Relaxed structures from a DFT study of these cases:
- an O vacancy with added H near the interface of amorphous Al2O3 on amorphous InGa3Zn2O8
- an O vacancy near the interface of amorphous Al2O3 on amorphous InGa3Zn2O8

They can include metastable forms and reference structures, such as a clean host or a free molecule. Learned potentials proposed many of the starting structures, and made any amorphous part.

A periodic cell (Al52Ga30HIn10O157Zn20, charge +1), relaxed in r2SCAN:
270
Lattice="11 0 0 0 11 0 0 0 25.3497" pbc="T T T"
Ga 8.363 3.898 0.231
O 7.866 9.373 0.242
O 0.284 9.906 0.297
In 2.509 3.896 0.442
Zn 7.551 0.319 0.71
Zn 3.6 0.676 0.682
O 5.618 7.193 0.756
Ga 9.588 9.084 0.939
Ga 5.538 5.216 0.954
Ga 3.438 7.337 0.99
O 5.791 3.171 1.213
O 3.685 5.466 1.155
O 8.956 5.455 1.165
O 1.518 7.723 1.195
In 10.989 6.185 1.254
O 8.977 2.815 1.617
O 2.997 2.287 1.686
Zn 10.919 2.87 1.694
O 3.299 10.104 1.732
O 0.378 0.992 1.765
Zn 1.453 9.688 1.907
O 6.275 0.327 2.189
O 8.999 10.543 2.162
O 0.796 4.452 2.331
O 9.881 7.79 2.345
Ga 6.043 2.072 2.625
O 6.019 5.474 2.788
Zn 8.323 6.399 2.776
O 3.935 7.817 2.768
O 7.269 7.984 3.104
Ga 10.324 0.368 3.153
Zn 8.662 3.684 3.265
Ga 5.632 7.259 3.271
Ga 3.87 9.853 3.446
Ga 2.824 1.989 3.461
In 7.308 9.996 3.475
O 0.4 9.823 3.624
O 7.298 2.419 3.94
O 4.653 2.514 3.879
Zn 4.791 4.552 3.905
O 0.963 6.7 3.879
Ga 10.733 8.06 3.977
O 2.882 0.326 4.147
Ga 1.277 4.795 4.082
O 10.039 1.805 4.311
O 8.725 5.228 4.318
Zn 2.817 7.109 4.298
O 5.435 9.773 4.413
O 1.764 2.924 4.596
O 3.123 5.185 4.68
O 2.97 8.881 5.032
O 8.627 10.644 4.996
O 5.184 7.187 5.118
Zn 1.631 10.315 5.149
Ga 8.335 1.505 5.21
Ga 5.468 2.427 5.584
O 5.91 4.223 5.631
O 10.104 8.002 5.677
O 0.548 4.684 5.838
Zn 10.721 2.9 5.867
Ga 4.641 8.807 5.936
O 6.676 1.17 6.149
In 7.834 4.957 6.228
Zn 4.842 5.842 6.39
O 8.783 2.843 6.506
In 2.467 3.839 6.524
Zn 10.789 6.31 6.628
In 9.165 9.545 6.739
O 4.034 2.357 6.775
O 0.706 10.256 6.791
O 4.562 10.409 6.989
O 7.138 9.151 7.314
Ga 6.342 10.789 7.328
O 0.971 2.459 7.478
O 9.228 5.7 7.501
O 1.397 7.005 7.514
O 6.353 5.976 7.632
O 3.701 5.032 7.74
O 4.282 7.998 7.732
Zn 1.55 0.631 7.786
Ga 0.93 8.699 7.841
O 8.941 0.25 8.095
Ga 4.44 1.821 8.483
In 8.043 2.172 8.472
O 10.181 8.815 8.502
Ga 3.919 9.709 8.63
O 6.122 1.055 8.724
Zn 2.975 6.67 8.684
In 6.216 7.76 8.805
Ga 5.465 4.768 8.907
O 3.143 0.617 8.963
O 7.144 3.946 9.064
O 2.148 9.304 9.079
Ga 0.383 2.7 9.249
Zn 8.813 5.114 9.274
O 9.66 3.172 9.563
O 4.527 3.215 9.676
O 0.312 0.813 9.776
O 5.39 9.565 9.789
Ga 9.606 10.927 9.823
O 1.644 3.899 9.874
O 4.892 6.242 9.918
Ga 9.56 7.846 9.932
O 7.855 7.177 9.957
O 10.242 6.205 10.307
Zn 1.914 10.78 10.423
Zn 6.295 0.161 10.579
O 8.185 0.972 10.568
O 2.364 6.953 10.718
Ga 3.131 3.296 10.845
O 9.738 9.44 10.988
In 0.889 5.411 11.206
O 2.458 1.695 11.563
In 9.09 2.607 11.663
Zn 7.691 6.294 11.748
Ga 4.25 6.461 11.668
Ga 2.251 8.545 11.807
O 5.229 0.94 12.044
O 3.444 4.695 12.03
O 0.001 3.499 12.081
O 8.171 4.471 12.117
Zn 3.529 0.089 12.319
O 5.946 6.969 12.346
Ga 0.912 1.778 12.619
O 10.247 1.03 12.763
Ga 9.757 9.09 12.837
O 3.469 7.665 12.965
O 8.418 7.823 12.959
O 0.623 8.447 12.966
H 1.242 10.246 13.244
O 0.644 5.69 13.261
Ga 6.123 1.817 13.38
Ga 6.654 8.268 13.499
O 7.984 2.099 13.592
O 5.95 3.642 13.603
O 1.778 10.982 13.599
Zn 4.109 4.18 13.743
Al 7.782 4.087 13.807
O 6.569 10.069 13.771
Al 0.159 4.12 13.902
O 1.375 2.792 14.016
Al 0.733 7.135 14.214
O 9.698 10.035 14.415
Ga 9.426 0.955 14.561
O 9.5 4.041 14.566
O 7.46 5.623 14.748
Al 3.751 7.577 14.796
O 4.194 5.765 14.963
O 5.499 1.373 15.118
O 5.767 7.657 15.088
O 3.429 9.367 15.122
O 2.1 6.888 15.243
O 10.341 7.313 15.251
Al 2.07 10.493 15.337
Al 6.475 10.862 15.319
O 3.303 3.493 15.498
Al 5.859 5.835 15.613
Al 8.786 6.498 15.656
O 10.545 1.945 15.842
Al 1.5 2.575 15.792
O 0.833 4.361 15.769
Al 2.539 5.199 15.824
O 8.074 0.391 15.908
Al 9.958 9.008 15.907
O 2.361 1.051 16.022
O 8.304 8.216 16.09
O 0.665 9.69 16.076
Al 4.796 2.731 16.152
Al 9.791 3.577 16.366
O 5.832 4.162 16.441
O 5.784 9.821 16.537
Al 6.643 8.235 16.746
Al 4.127 9.37 16.793
O 8.115 2.895 16.942
O 9.015 5.213 16.889
O 4.09 7.659 17.027
O 6.708 6.397 17.172
Al 7.346 4.462 17.346
Al 8.025 1.232 17.477
O 2.618 5.334 17.576
O 2.889 10.246 17.558
O 4.38 1.996 17.664
O 1.604 2.63 17.748
Al 1.145 9.643 17.823
Al 2.748 1.089 17.915
O 10.374 3.505 18.169
Al 2.919 6.991 18.153
O 10.27 9.147 18.166
O 6.604 0.637 18.336
O 1.469 7.98 18.25
Al 1.279 4.377 18.369
O 9.437 0.855 18.478
Al 10.99 1.851 18.538
O 6.933 8.558 18.476
O 0.978 0.27 18.578
O 0.195 5.756 18.597
Al 7.324 6.851 18.937
Al 9.537 5.078 18.96
Al 10.816 7.461 18.98
O 7.584 4.801 19.072
O 9.068 6.88 19.092
Al 5.215 1.585 19.209
Al 6.451 10.077 19.404
Al 9.531 10.296 19.364
O 4.771 9.377 19.597
O 3.466 0.962 19.652
O 3.539 6.807 19.773
O 6.047 2.923 20.141
O 1.98 4.271 20.076
O 6.037 6.458 20.096
O 0.555 1.947 20.246
O 8.04 10.134 20.236
Al 1.071 0.197 20.483
Al 6.222 4.715 20.534
O 5.765 0.473 20.623
Al 4.973 7.856 20.608
O 2.178 9.773 20.581
O 9.868 4.713 20.682
O 0.259 7.52 20.697
Al 3.866 10.502 20.671
Al 3.029 5.52 20.843
O 10.523 10.373 20.785
Al 1.398 3.058 21.259
O 4.455 4.62 21.404
Al 6.649 1.817 21.493
Al 1.804 8.178 21.539
Al 0.123 5.846 21.555
O 6.316 8.647 21.555
O 1.883 6.276 21.94
O 3.674 8.219 21.874
Al 7.693 9.595 21.892
O 8.332 2.357 21.972
O 7.266 4.894 22.036
Al 8.948 4.218 22.148
O 1.095 0.442 22.277
O 2.776 2.467 22.259
O 0.505 4.008 22.407
O 3.995 10.94 22.487
Al 10.71 10.206 22.6
Al 4.216 3.411 22.68
O 9.178 9.073 22.721
O 7.183 0.124 22.845
O 9.856 6.044 22.784
O 5.703 2.468 22.855
O 0.903 8.86 23.045
Al 2.57 0.842 23.054
O 5.077 6.403 23.448
Al 8.533 1.383 23.47
Al 6.65 5.776 23.454
Al 4.285 7.923 23.476
Al 5.457 10.81 23.527
Al 9.319 7.49 23.558
O 10.029 0.489 23.888
O 9.32 3.76 23.944
O 7.648 7.126 24.047
Al 0.086 3.981 24.081
O 5.466 9.145 24.139
O 4.104 3.494 24.442
O 2.959 8.031 24.636
O 2.157 0.562 24.707
Al 5.758 2.593 24.778
O 6.695 4.585 24.836
Al 1.129 8.404 24.787
O 5.176 0.862 24.91
O 7.584 1.921 24.878
O 0.971 5.177 25.009
O 10.339 7.715 24.999
O 0.561 2.607 25.094
Al 6.648 8.202 25.082
Al 0.451 0.76 25.242

A periodic cell (Al52Ga30HIn10O157Zn20, charge +1), relaxed in r2SCAN:
270
Lattice="11 0 0 0 11 0 0 0 25.3497" pbc="T T T"
Ga 8.365 3.896 0.229
O 7.87 9.37 0.235
O 0.281 9.899 0.291
In 2.508 3.894 0.44
Zn 7.565 0.317 0.706
Zn 3.598 0.673 0.671
O 5.618 7.194 0.753
Ga 5.538 5.214 0.946
Ga 9.589 9.076 0.94
Ga 3.432 7.335 0.985
O 3.685 5.465 1.149
O 5.79 3.167 1.208
O 8.958 5.451 1.164
O 1.515 7.718 1.19
In 10.989 6.178 1.25
O 8.981 2.81 1.611
O 2.998 2.282 1.678
Zn 10.923 2.861 1.693
O 3.295 10.102 1.722
O 0.378 0.983 1.762
Zn 1.449 9.688 1.904
O 6.282 0.321 2.177
O 9.003 10.539 2.156
O 0.801 4.446 2.325
O 9.887 7.785 2.347
Ga 6.052 2.065 2.617
O 6.023 5.471 2.777
Zn 8.326 6.398 2.776
O 3.932 7.819 2.759
O 7.271 7.985 3.089
Ga 10.327 0.36 3.156
Ga 5.633 7.259 3.247
Zn 8.671 3.681 3.26
Ga 3.865 9.849 3.436
Ga 2.83 1.979 3.452
In 7.311 9.995 3.471
O 0.404 9.816 3.624
O 7.309 2.411 3.928
O 4.66 2.5 3.872
Zn 4.796 4.537 3.883
O 0.972 6.692 3.878
Ga 10.742 8.053 3.979
O 2.876 0.318 4.14
Ga 1.286 4.788 4.078
O 10.049 1.805 4.308
O 8.734 5.224 4.313
Zn 2.826 7.105 4.294
O 5.433 9.781 4.399
O 1.773 2.916 4.588
O 3.133 5.178 4.661
O 2.969 8.88 5.031
O 8.641 10.642 4.985
O 5.188 7.196 5.094
Ga 8.345 1.504 5.204
Zn 1.632 10.318 5.159
Ga 5.475 2.417 5.579
O 5.924 4.212 5.611
O 10.122 7.993 5.684
O 0.557 4.67 5.834
Zn 10.731 2.884 5.878
Ga 4.649 8.817 5.921
O 6.69 1.166 6.141
In 7.846 4.948 6.222
Zn 4.859 5.83 6.341
O 8.792 2.84 6.505
In 2.472 3.806 6.514
Zn 10.792 6.288 6.625
In 9.193 9.558 6.735
O 4.048 2.343 6.772
O 0.666 10.248 6.779
O 4.584 10.416 6.981
O 7.16 9.156 7.302
Ga 6.361 10.794 7.329
O 0.983 2.442 7.489
O 9.23 5.697 7.503
O 1.39 6.979 7.54
O 6.359 5.977 7.603
O 3.72 5.018 7.691
O 4.303 8.006 7.705
Ga 0.918 8.682 7.826
Zn 1.502 0.587 7.856
O 8.939 0.251 8.101
Ga 4.436 1.811 8.486
In 8.054 2.177 8.48
O 10.178 8.819 8.519
Zn 3.012 6.667 8.609
Ga 3.926 9.721 8.619
O 6.13 1.063 8.723
In 6.226 7.768 8.764
Ga 5.461 4.762 8.86
O 3.153 0.603 8.981
O 2.159 9.305 9.012
O 7.143 3.954 9.052
Ga 0.395 2.711 9.261
Zn 8.821 5.113 9.276
O 9.668 3.182 9.562
O 4.513 3.232 9.653
O 0.326 0.81 9.757
O 4.844 6.248 9.849
O 5.401 9.567 9.781
Ga 9.619 10.925 9.828
O 1.633 3.958 9.851
Ga 9.534 7.859 9.948
O 7.829 7.18 9.96
O 10.23 6.223 10.312
Zn 1.94 10.763 10.477
Zn 6.313 0.162 10.565
O 8.205 0.984 10.575
Ga 3.11 3.338 10.816
O 2.372 6.958 10.876
O 9.707 9.443 11.01
In 0.84 5.401 11.239
O 2.461 1.741 11.511
Ga 4.186 6.459 11.581
In 9.134 2.606 11.673
Zn 7.628 6.296 11.734
Ga 1.984 8.66 11.775
O 5.317 1.035 12.035
O 3.482 4.706 12.032
O 0.003 3.495 12.081
O 8.175 4.492 12.115
O 5.85 7.008 12.326
Zn 3.631 0.461 12.595
Ga 1 1.564 12.722
O 10.254 1.008 12.8
H 4.163 8.577 12.928
Ga 9.753 9.089 12.866
O 8.393 7.812 12.958
O 0.518 8.314 12.974
O 3.501 7.882 13.06
O 0.692 5.63 13.312
Ga 6.187 1.883 13.395
O 2.008 0.047 13.474
Ga 6.671 8.233 13.539
O 8.023 2.127 13.599
O 5.984 3.694 13.645
Zn 4.133 4.206 13.748
Al 7.82 4.121 13.81
O 6.474 10.032 13.765
Al 0.157 4.052 13.871
O 1.356 2.739 14.032
Al 0.687 7.079 14.256
O 9.663 10.012 14.455
Ga 9.425 0.935 14.577
O 9.512 4.047 14.579
O 7.472 5.644 14.759
O 4.189 5.765 15.003
Al 3.743 7.578 15.036
O 5.479 1.375 15.087
O 5.761 7.642 15.119
O 2.086 6.858 15.248
O 3.432 9.389 15.192
Al 2.046 10.506 15.153
O 10.336 7.289 15.327
Al 6.438 10.852 15.304
O 3.305 3.47 15.479
Al 5.871 5.811 15.624
Al 8.775 6.503 15.705
Al 1.482 2.523 15.808
O 0.827 4.312 15.802
Al 2.516 5.152 15.823
O 8.03 0.402 15.888
O 10.532 1.923 15.864
O 2.325 0.985 16.049
Al 9.973 9.004 15.968
O 0.705 9.687 16.022
O 8.29 8.221 16.095
Al 4.791 2.722 16.153
Al 9.804 3.575 16.371
O 5.834 4.148 16.458
O 5.781 9.82 16.551
Al 6.646 8.238 16.759
O 9.006 5.2 16.913
Al 4.119 9.428 16.856
O 8.119 2.888 16.95
O 4.034 7.681 16.999
O 6.7 6.393 17.183
Al 7.344 4.44 17.369
Al 8.007 1.224 17.468
O 2.615 5.323 17.572
O 4.375 1.978 17.658
O 2.921 10.251 17.703
O 1.605 2.61 17.754
Al 1.178 9.664 17.769
Al 2.741 1.077 17.929
O 10.245 9.153 18.079
O 10.381 3.502 18.177
Al 2.884 6.983 18.15
O 1.449 7.992 18.224
O 6.594 0.633 18.339
Al 1.266 4.361 18.359
O 9.421 0.851 18.466
Al 10.978 1.84 18.537
O 6.921 8.55 18.488
O 0.945 0.255 18.576
O 0.195 5.757 18.58
Al 7.319 6.844 18.948
Al 9.537 5.082 18.953
Al 10.816 7.462 18.956
O 7.581 4.804 19.086
O 9.067 6.888 19.079
Al 5.207 1.585 19.214
Al 9.535 10.289 19.335
Al 6.45 10.076 19.417
O 4.769 9.378 19.596
O 3.457 0.989 19.678
O 3.526 6.807 19.758
O 6.045 2.923 20.138
O 1.968 4.267 20.069
O 6.025 6.454 20.101
O 0.544 1.937 20.244
O 8.05 10.132 20.225
Al 1.065 0.184 20.474
Al 6.214 4.712 20.542
O 5.765 0.471 20.624
Al 4.97 7.858 20.606
O 2.182 9.771 20.588
O 9.866 4.72 20.672
O 0.262 7.52 20.673
Al 3.86 10.508 20.666
Al 3.021 5.516 20.832
O 10.524 10.346 20.764
Al 1.389 3.051 21.253
O 4.445 4.616 21.4
Al 6.65 1.817 21.491
Al 0.119 5.849 21.543
Al 1.803 8.177 21.532
O 6.32 8.655 21.538
O 1.875 6.274 21.93
O 3.674 8.204 21.87
Al 7.698 9.598 21.884
O 8.333 2.358 21.968
O 7.266 4.892 22.035
Al 8.952 4.221 22.144
O 1.084 0.434 22.269
O 2.764 2.465 22.262
O 0.492 4.002 22.399
O 3.99 10.936 22.483
Al 10.706 10.197 22.589
Al 4.208 3.406 22.678
O 9.177 9.069 22.715
O 7.184 0.124 22.837
O 5.7 2.469 22.849
O 9.852 6.048 22.771
Al 2.56 0.834 23.045
O 0.898 8.851 23.037
O 5.078 6.398 23.446
Al 8.533 1.382 23.464
Al 6.652 5.773 23.454
Al 4.283 7.917 23.475
Al 5.455 10.807 23.519
Al 9.317 7.488 23.555
O 10.026 0.483 23.881
O 9.32 3.764 23.941
O 7.647 7.125 24.043
Al 0.087 3.973 24.077
O 5.467 9.141 24.129
O 4.103 3.493 24.44
O 2.956 8.028 24.631
O 2.152 0.554 24.699
Al 5.756 2.589 24.773
O 6.696 4.583 24.834
Al 1.126 8.399 24.782
O 5.173 0.86 24.901
O 7.584 1.919 24.871
O 0.971 5.171 25.003
O 10.338 7.708 24.996
O 0.558 2.6 25.089
Al 6.649 8.203 25.078
Al 0.447 0.753 25.237

A periodic cell (Al52Ga30HIn10O157Zn20, charge +3), relaxed in HSE06:
270
Lattice="11 0 0 0 11 0 0 0 25.3497" pbc="T T T"
Ga 8.374 3.836 0.194
O 7.865 9.37 0.263
O 0.333 9.904 0.321
Zn 7.218 0.24 0.437
In 2.539 3.835 0.354
Zn 3.644 0.699 0.7
Ga 5.592 5.156 0.905
O 5.917 7.124 0.875
Ga 9.602 9.106 0.938
O 3.728 5.415 1.034
Ga 3.223 7.188 0.976
O 8.867 5.44 1.124
In 10.864 6.129 1.127
O 5.801 3.132 1.187
O 1.418 7.684 1.193
O 9.02 2.835 1.62
O 2.985 2.332 1.726
Zn 10.959 2.903 1.698
O 0.42 1.023 1.767
Zn 1.527 9.639 1.917
O 6.366 0.367 2.135
O 3.22 10.444 2.111
O 9.864 7.709 2.327
O 9.164 10.4 2.286
O 0.662 4.572 2.411
Ga 6.089 2.076 2.627
O 3.917 7.782 2.592
O 6.015 5.423 2.756
Zn 8.278 6.377 2.78
Ga 5.664 7.29 2.849
Ga 10.474 0.322 3.175
Zn 8.625 3.688 3.242
O 7.276 7.991 3.255
In 7.375 10.027 3.36
Ga 2.778 2.048 3.491
O 0.544 9.78 3.7
Ga 3.716 10.195 3.821
O 4.66 2.469 3.896
Zn 4.83 4.539 3.908
Ga 10.775 8.052 3.853
O 7.309 2.394 3.979
O 1.128 6.85 4.049
Ga 1.286 4.956 4.104
O 8.687 5.21 4.327
Zn 3.08 7.18 4.262
O 5.479 10.02 4.315
O 10.075 1.655 4.394
O 2.7 0.574 4.617
O 1.731 3.072 4.579
O 3.182 5.218 4.71
O 5.186 7.252 5.005
O 3.137 8.94 5.118
O 8.445 10.586 5.113
Ga 8.35 1.477 5.249
Ga 5.438 2.41 5.615
Zn 1.318 9.28 5.607
O 5.857 4.208 5.688
O 10.473 8.301 5.714
Zn 10.757 2.964 5.759
Ga 5.179 8.913 5.768
O 0.564 4.815 5.898
In 7.8 4.936 6.223
O 6.71 1.323 6.323
Zn 4.809 5.911 6.288
Zn 2.242 0.982 6.449
O 8.859 2.869 6.49
In 2.444 3.96 6.524
In 8.949 9.325 6.712
O 3.933 2.247 6.808
Zn 10.859 6.418 6.776
O 4.749 10.403 6.875
O 6.88 9.013 7.121
O 1.071 2.376 7.276
O 9.106 6.004 7.364
O 1.693 10.079 7.383
Ga 6.523 10.85 7.447
O 6.215 6.099 7.598
O 3.666 5.117 7.694
O 1.282 7.225 7.84
O 8.525 0.087 8.043
Ga 3.483 9.854 8.069
O 4.048 8.179 8.307
In 8.036 2.225 8.442
Ga 4.452 1.757 8.556
Ga 0.873 8.794 8.597
O 10.022 9.015 8.608
O 7.089 4.003 8.762
Ga 5.394 4.784 8.813
Zn 2.908 6.604 8.806
O 6.097 1.009 8.857
In 6.061 7.734 8.896
Ga 0.324 2.634 8.995
O 3.335 0.404 9.057
Zn 8.777 5.237 9.13
O 9.664 3.313 9.391
O 0.057 0.881 9.642
O 4.437 3.242 9.593
Ga 9.481 10.873 9.739
O 1.545 3.83 9.755
O 7.77 7.042 9.917
O 4.876 6.157 9.966
Ga 9.361 7.91 10.057
Zn 1.793 0.253 10.202
O 10.235 6.332 10.176
O 1.633 9.309 10.25
O 6.086 9.429 10.282
O 8.244 1.122 10.489
Zn 6.427 0.302 10.734
O 2.227 6.627 10.722
Ga 3.034 3.351 10.775
O 9.52 9.493 11.045
In 0.629 5.241 11.15
H 6.023 8.893 11.086
O 2.416 1.693 11.444
In 9.167 2.603 11.658
Ga 4.193 6.387 11.688
Ga 1.88 8.165 11.729
Zn 7.584 6.268 11.788
O 3.519 4.601 12.033
O 5.308 1.132 12.091
O 0.001 3.44 12.084
O 8.213 4.481 12.098
O 5.873 7.105 12.287
Zn 3.678 0.503 12.683
Ga 0.991 1.519 12.732
O 10.258 0.978 12.796
O 3.347 7.7 12.82
O 8.375 7.829 12.932
O 0.463 8.288 12.927
Ga 9.708 9.114 12.889
O 0.6 5.621 13.229
O 2.021 10.948 13.338
Ga 6.231 1.92 13.454
Ga 6.666 8.288 13.549
O 8.062 2.122 13.571
O 6.038 3.723 13.656
O 6.538 10.097 13.75
Zn 4.155 4.131 13.752
Al 7.864 4.133 13.808
Al 0.188 4.043 13.897
O 1.404 2.716 13.991
Al 0.635 7.035 14.23
O 9.676 10.019 14.471
Ga 9.433 0.94 14.582
O 9.532 4.026 14.577
O 7.489 5.651 14.75
Al 3.692 7.556 14.698
O 4.195 5.765 14.899
O 5.5 1.395 15.104
O 5.748 7.648 15.064
O 3.409 9.324 15.055
Al 2.033 10.459 15.072
O 2.078 6.838 15.163
O 10.31 7.284 15.32
Al 6.464 10.868 15.313
O 3.33 3.465 15.475
Al 5.86 5.833 15.59
O 0.873 4.312 15.728
Al 8.742 6.521 15.74
O 10.552 1.927 15.838
Al 1.524 2.518 15.78
Al 2.546 5.174 15.794
O 8.046 0.426 15.888
O 2.335 0.948 15.953
Al 9.973 8.995 15.975
O 0.72 9.655 15.979
O 8.272 8.246 16.083
Al 4.81 2.738 16.171
Al 9.802 3.558 16.366
O 5.829 4.177 16.452
O 5.759 9.818 16.504
Al 6.612 8.238 16.739
Al 4.098 9.347 16.706
O 9.026 5.191 16.909
O 8.123 2.896 16.956
O 4.097 7.643 16.998
O 6.742 6.399 17.14
Al 7.35 4.459 17.347
Al 8.031 1.231 17.471
O 2.624 5.325 17.542
O 4.383 1.965 17.649
O 2.959 10.213 17.604
O 1.636 2.583 17.702
Al 1.212 9.638 17.717
Al 2.77 1.029 17.878
O 10.27 9.143 18.043
O 10.422 3.488 18.148
Al 2.935 6.983 18.133
O 1.478 7.977 18.205
O 6.611 0.634 18.324
Al 1.297 4.346 18.339
O 9.452 0.835 18.448
O 0.997 0.227 18.537
Al 0.019 1.816 18.496
O 6.917 8.552 18.461
O 0.222 5.737 18.588
Al 9.556 5.081 18.925
Al 7.341 6.856 18.922
Al 10.851 7.449 18.934
O 9.093 6.888 19.041
O 7.582 4.822 19.066
Al 5.218 1.577 19.201
Al 9.554 10.268 19.311
Al 6.466 10.085 19.375
O 3.486 0.946 19.643
O 4.819 9.372 19.658
O 3.554 6.802 19.756
O 2.016 4.242 20.042
O 6.04 2.943 20.119
O 6.071 6.48 20.114
O 0.592 1.908 20.201
O 8.06 10.082 20.2
Al 1.099 0.159 20.442
Al 6.246 4.73 20.518
O 5.814 0.49 20.62
Al 4.999 7.859 20.641
O 2.213 9.745 20.592
O 9.87 4.718 20.652
O 0.276 7.514 20.657
O 10.547 10.343 20.735
Al 3.875 10.497 20.655
Al 3.041 5.509 20.814
Al 1.421 3.027 21.213
O 4.474 4.646 21.431
Al 6.674 1.85 21.451
Al 0.133 5.836 21.497
Al 1.822 8.147 21.517
O 6.309 8.647 21.656
O 8.354 2.346 21.946
O 1.878 6.247 21.902
O 3.684 8.142 21.91
Al 7.717 9.584 21.868
O 7.284 4.882 22.025
Al 8.975 4.211 22.124
O 2.791 2.436 22.228
O 1.112 0.415 22.251
O 0.513 3.962 22.361
O 4.01 10.912 22.474
Al 4.232 3.37 22.634
Al 10.732 10.195 22.557
O 9.209 9.068 22.682
O 5.719 2.437 22.824
O 9.906 6.026 22.767
O 7.23 0.082 22.868
Al 2.582 0.816 23.031
O 0.906 8.839 23.028
Al 8.573 1.373 23.437
Al 6.672 5.758 23.442
Al 9.352 7.486 23.494
Al 4.283 7.914 23.521
Al 5.487 10.752 23.459
O 5.121 6.424 23.633
O 10.07 0.48 23.873
O 9.354 3.742 23.921
Al 0.114 3.952 24.033
O 7.694 7.108 23.985
O 5.457 9.129 24.208
O 4.117 3.41 24.402
O 2.214 0.558 24.71
Al 5.799 2.59 24.721
O 2.934 8.028 24.677
O 7.611 1.945 24.824
O 6.701 4.522 24.786
Al 1.096 8.417 24.766
O 5.266 0.799 24.901
O 0.989 5.138 24.996
O 10.318 7.739 24.977
Al 6.705 8.152 25.037
O 0.613 2.605 25.085
Al 0.49 0.756 25.241
